Relaxed structures: GaAs0.8125P0.125Sb0.0625/Al0.9375Ga0.0625As on GaAs(001)

Each layer is strained to the substrate's lattice, and an alloy is one quasirandom cell.

A superlattice of the two layers (Al23As43Ga25P3Sb2), relaxed in r2SCAN:
96
Lattice="7.9917 0 0 0 7.9917 0 0 0 34.0043" pbc="T T T"
Ga 0.095 3.984 0.644
Ga 3.909 3.996 0.622
Ga 0.01 0.013 0.739
Ga 3.987 0.001 0.72
As 5.984 0.016 2.145
As 2.012 3.985 2.137
Sb 5.987 3.991 2.129
As 2.008 0.01 2.165
Ga 2.047 2.006 3.6
Ga 2.003 5.985 3.557
Ga 5.992 6.083 3.617
Ga 5.943 1.922 3.657
As 0.005 1.993 4.991
P 3.991 1.991 5.001
As 0.008 5.999 4.993
As 3.99 5.999 4.998
Ga 0.01 0.002 6.391
Ga 3.986 0.044 6.359
Ga 4.041 3.951 6.376
Ga 7.944 3.993 6.409
As 2.005 0.007 7.77
As 5.987 0.006 7.776
As 2.003 3.989 7.768
P 5.986 3.988 7.771
Ga 5.988 5.945 9.146
Ga 1.998 1.987 9.172
Ga 5.994 2.045 9.154
Ga 2.004 6.005 9.161
As 0.006 1.991 10.572
As 3.991 1.991 10.572
As 0.006 6.001 10.573
As 3.99 6.002 10.57
Ga 3.913 3.997 11.948
Ga 4.005 0 12.01
Ga 7.983 0.008 12.021
Ga 0.089 3.989 11.96
As 2.006 0.007 13.428
As 2.008 3.987 13.449
As 5.986 0.013 13.458
Sb 5.99 3.992 13.458
Ga 2.001 6.002 14.846
Ga 2.043 1.987 14.883
Ga 5.993 6.087 14.941
Ga 5.944 1.915 14.978
As 0.021 1.978 16.304
P 3.97 1.976 16.306
As 0.025 6.014 16.309
As 3.972 6.012 16.309
Al 0.025 0.004 17.732
Al 3.97 0.043 17.692
Al 0.003 3.992 17.692
Al 3.991 3.95 17.655
As 2.008 0.009 19.146
As 5.982 0.008 19.098
As 2.007 3.986 19.1
As 5.983 3.986 19.089
Al 1.999 2.007 20.544
Al 5.992 1.999 20.524
Al 2.007 5.984 20.525
Al 5.983 5.991 20.507
As 7.985 2.001 21.947
As 3.999 5.99 21.944
As 7.987 5.99 21.926
As 4.001 2.001 21.951
Al 3.997 3.998 23.364
Al 7.989 4.001 23.357
Al 3.996 7.988 23.359
Al 7.991 7.985 23.353
As 5.995 0.001 24.772
As 1.996 3.996 24.774
As 5.995 3.994 24.773
As 1.996 7.99 24.774
Al 1.997 1.998 26.191
Al 5.994 2 26.191
Al 1.997 5.992 26.189
Ga 5.994 5.991 26.19
As 3.998 2.002 27.608
As 7.988 2.002 27.606
As 0 5.989 27.608
As 3.995 5.989 27.609
Al 7.98 0 29.012
Al 3.999 3.996 29.033
Al 7.988 3.995 29.03
Al 4.008 7.991 29.015
As 1.996 3.999 30.448
As 1.996 7.988 30.399
As 5.996 7.989 30.45
As 5.996 3.998 30.46
Al 1.998 1.972 31.83
Al 1.992 6.02 31.84
Al 5.995 1.994 31.871
Al 5.999 5.997 31.88
As 0.023 1.973 33.261
As 3.975 1.973 33.256
As 0.021 6.018 33.285
As 3.975 6.02 33.259
